Relaxed structures from a DFT study of a single Ru adatom on Ru(0001) with Mn in a quarter of its top layer

They can include metastable forms and reference structures, such as a clean host or a free molecule. Learned potentials proposed many of the starting structures, and made any amorphous part.

A clean slab (Mn4Ru60, net moment 8.7 μB), relaxed in r2SCAN+rVV10 with the first 32 atoms held:
64
Lattice="10.7864 0 0 5.3932 9.3413 0 0 0 21.9" pbc="T T F"
Ru 0 0 2
Ru 2.697 0 2
Ru 5.393 0 2
Ru 8.09 0 2
Ru 1.348 2.335 2
Ru 4.045 2.335 2
Ru 6.742 2.335 2
Ru 9.438 2.335 2
Ru 2.697 4.671 2
Ru 5.393 4.671 2
Ru 8.09 4.671 2
Ru 10.786 4.671 2
Ru 4.045 7.006 2
Ru 6.742 7.006 2
Ru 9.438 7.006 2
Ru 12.135 7.006 2
Ru 2.697 1.557 4.127
Ru 5.393 1.557 4.127
Ru 8.09 1.557 4.127
Ru 10.786 1.557 4.127
Ru 4.045 3.892 4.127
Ru 6.742 3.892 4.127
Ru 9.438 3.892 4.127
Ru 12.135 3.892 4.127
Ru 5.393 6.228 4.127
Ru 8.09 6.228 4.127
Ru 10.786 6.228 4.127
Ru 13.483 6.228 4.127
Ru 6.742 8.563 4.127
Ru 9.438 8.563 4.127
Ru 12.135 8.563 4.127
Ru 14.831 8.563 4.127
Ru 0 0 6.247
Ru 2.697 0.021 6.24
Ru 5.393 0 6.247
Ru 8.09 0.021 6.24
Ru 1.366 2.325 6.24
Ru 4.027 2.325 6.24
Ru 6.76 2.325 6.24
Ru 9.42 2.325 6.24
Ru 2.697 4.671 6.247
Ru 5.393 4.691 6.24
Ru 8.09 4.671 6.247
Ru 10.786 4.691 6.24
Ru 4.063 6.996 6.24
Ru 6.723 6.996 6.24
Ru 9.456 6.996 6.24
Ru 12.117 6.996 6.24
Ru 5.393 1.564 8.308
Ru 10.786 1.564 8.308
Ru 4.051 3.889 8.308
Ru 6.736 3.889 8.308
Ru 9.444 3.889 8.308
Ru 12.129 3.889 8.308
Ru 8.09 6.234 8.308
Ru 13.483 6.234 8.308
Ru 6.747 8.559 8.308
Ru 9.432 8.559 8.308
Ru 12.141 8.559 8.308
Ru 14.825 8.559 8.308
Mn 2.697 1.557 8.49
Mn 8.09 1.557 8.49
Mn 5.393 6.228 8.49
Mn 10.786 6.228 8.49

A clean slab (Mn4Ru60, net moment 9.4 μB), relaxed in PBEsol with the first 32 atoms held:
64
Lattice="10.7644 0 0 5.3822 9.3222 0 0 0 21.8553" pbc="T T F"
Ru 0 0 1.996
Ru 2.691 0 1.996
Ru 5.382 0 1.996
Ru 8.073 0 1.996
Ru 1.346 2.33 1.996
Ru 4.037 2.33 1.996
Ru 6.728 2.33 1.996
Ru 9.419 2.33 1.996
Ru 2.691 4.661 1.996
Ru 5.382 4.661 1.996
Ru 8.073 4.661 1.996
Ru 10.764 4.661 1.996
Ru 4.037 6.992 1.996
Ru 6.728 6.992 1.996
Ru 9.419 6.992 1.996
Ru 12.11 6.992 1.996
Ru 2.691 1.554 4.118
Ru 5.382 1.554 4.118
Ru 8.073 1.554 4.118
Ru 10.764 1.554 4.118
Ru 4.037 3.884 4.118
Ru 6.728 3.884 4.118
Ru 9.419 3.884 4.118
Ru 12.11 3.884 4.118
Ru 5.382 6.215 4.118
Ru 8.073 6.215 4.118
Ru 10.764 6.215 4.118
Ru 13.456 6.215 4.118
Ru 6.728 8.545 4.118
Ru 9.419 8.545 4.118
Ru 12.11 8.545 4.118
Ru 14.801 8.545 4.118
Ru 0 0 6.237
Ru 2.691 0.022 6.239
Ru 5.382 0 6.237
Ru 8.073 0.022 6.239
Ru 1.365 2.32 6.239
Ru 4.018 2.32 6.239
Ru 6.747 2.32 6.239
Ru 9.4 2.32 6.239
Ru 2.691 4.661 6.237
Ru 5.382 4.683 6.239
Ru 8.073 4.661 6.237
Ru 10.764 4.683 6.239
Ru 4.056 6.981 6.239
Ru 6.709 6.981 6.239
Ru 9.438 6.981 6.239
Ru 12.091 6.981 6.239
Mn 2.691 1.554 8.326
Ru 5.382 1.563 8.288
Mn 8.073 1.554 8.326
Ru 10.764 1.563 8.288
Ru 4.045 3.88 8.288
Ru 6.72 3.88 8.288
Ru 9.427 3.88 8.288
Ru 12.102 3.88 8.288
Mn 5.382 6.215 8.326
Ru 8.073 6.224 8.288
Mn 10.764 6.215 8.326
Ru 13.455 6.224 8.288
Ru 6.736 8.541 8.288
Ru 9.411 8.541 8.288
Ru 12.118 8.541 8.288
Ru 14.793 8.541 8.288

A clean slab (Mn4Ru60, net moment 10.1 μB), relaxed in RPBE with the first 32 atoms held:
64
Lattice="10.9376 0 0 5.4688 9.4723 0 0 0 22.207" pbc="T T F"
Ru 0 0 2.028
Ru 2.734 0 2.028
Ru 5.469 0 2.028
Ru 8.203 0 2.028
Ru 1.367 2.368 2.028
Ru 4.102 2.368 2.028
Ru 6.836 2.368 2.028
Ru 9.57 2.368 2.028
Ru 2.734 4.736 2.028
Ru 5.469 4.736 2.028
Ru 8.203 4.736 2.028
Ru 10.938 4.736 2.028
Ru 4.102 7.104 2.028
Ru 6.836 7.104 2.028
Ru 9.57 7.104 2.028
Ru 12.305 7.104 2.028
Ru 2.734 1.579 4.184
Ru 5.469 1.579 4.184
Ru 8.203 1.579 4.184
Ru 10.938 1.579 4.184
Ru 4.102 3.947 4.184
Ru 6.836 3.947 4.184
Ru 9.57 3.947 4.184
Ru 12.305 3.947 4.184
Ru 5.469 6.315 4.184
Ru 8.203 6.315 4.184
Ru 10.938 6.315 4.184
Ru 13.672 6.315 4.184
Ru 6.836 8.683 4.184
Ru 9.57 8.683 4.184
Ru 12.305 8.683 4.184
Ru 15.039 8.683 4.184
Ru 0 0 6.336
Ru 2.734 0.022 6.329
Ru 5.469 0 6.336
Ru 8.203 0.022 6.329
Ru 1.386 2.357 6.329
Ru 4.083 2.357 6.329
Ru 6.855 2.357 6.329
Ru 9.552 2.357 6.329
Ru 2.734 4.736 6.336
Ru 8.203 4.736 6.336
Ru 5.469 4.758 6.329
Ru 10.938 4.758 6.329
Ru 4.12 7.093 6.329
Ru 6.817 7.093 6.329
Ru 9.589 7.093 6.329
Ru 12.286 7.093 6.329
Ru 5.469 1.587 8.418
Ru 10.938 1.587 8.418
Ru 4.109 3.943 8.418
Ru 6.829 3.943 8.418
Ru 9.577 3.943 8.418
Ru 12.298 3.943 8.418
Ru 8.203 6.323 8.418
Ru 13.672 6.323 8.418
Ru 6.843 8.679 8.418
Ru 9.563 8.679 8.418
Ru 12.312 8.679 8.418
Ru 15.032 8.679 8.418
Mn 2.734 1.579 8.537
Mn 8.203 1.579 8.537
Mn 5.469 6.315 8.537
Mn 10.938 6.315 8.537

A clean slab (Mn4Ru60, net moment 10.2 μB), relaxed in RPBE with the first 32 atoms held:
64
Lattice="10.9376 0 0 5.4688 9.4723 0 0 0 22.207" pbc="T T F"
Ru 0 0 2.028
Ru 2.734 0 2.028
Ru 5.469 0 2.028
Ru 8.203 0 2.028
Ru 1.367 2.368 2.028
Ru 4.102 2.368 2.028
Ru 6.836 2.368 2.028
Ru 9.57 2.368 2.028
Ru 2.734 4.736 2.028
Ru 5.469 4.736 2.028
Ru 8.203 4.736 2.028
Ru 10.938 4.736 2.028
Ru 4.102 7.104 2.028
Ru 6.836 7.104 2.028
Ru 9.57 7.104 2.028
Ru 12.305 7.104 2.028
Ru 2.734 1.579 4.184
Ru 5.469 1.579 4.184
Ru 8.203 1.579 4.184
Ru 10.938 1.579 4.184
Ru 4.102 3.947 4.184
Ru 6.836 3.947 4.184
Ru 9.57 3.947 4.184
Ru 12.305 3.947 4.184
Ru 5.469 6.315 4.184
Ru 8.203 6.315 4.184
Ru 10.938 6.315 4.184
Ru 13.672 6.315 4.184
Ru 6.836 8.683 4.184
Ru 9.57 8.683 4.184
Ru 12.305 8.683 4.184
Ru 15.039 8.683 4.184
Ru 0 0 6.336
Ru 2.734 0.022 6.329
Ru 5.469 0 6.336
Ru 8.203 0.022 6.329
Ru 1.386 2.357 6.329
Ru 4.083 2.357 6.329
Ru 6.855 2.357 6.329
Ru 9.552 2.357 6.329
Ru 2.734 4.736 6.336
Ru 8.203 4.736 6.336
Ru 5.469 4.758 6.329
Ru 10.938 4.758 6.329
Ru 4.12 7.093 6.329
Ru 6.817 7.093 6.329
Ru 9.589 7.093 6.329
Ru 12.286 7.093 6.329
Ru 5.469 1.587 8.418
Ru 10.938 1.587 8.418
Ru 4.109 3.943 8.418
Ru 6.829 3.943 8.418
Ru 9.577 3.943 8.418
Ru 12.298 3.943 8.418
Ru 8.203 6.323 8.418
Ru 13.672 6.323 8.418
Ru 6.843 8.679 8.418
Ru 9.563 8.679 8.418
Ru 12.312 8.679 8.418
Ru 15.032 8.679 8.418
Mn 2.734 1.579 8.537
Mn 8.203 1.579 8.537
Mn 5.469 6.315 8.537
Mn 10.938 6.315 8.537
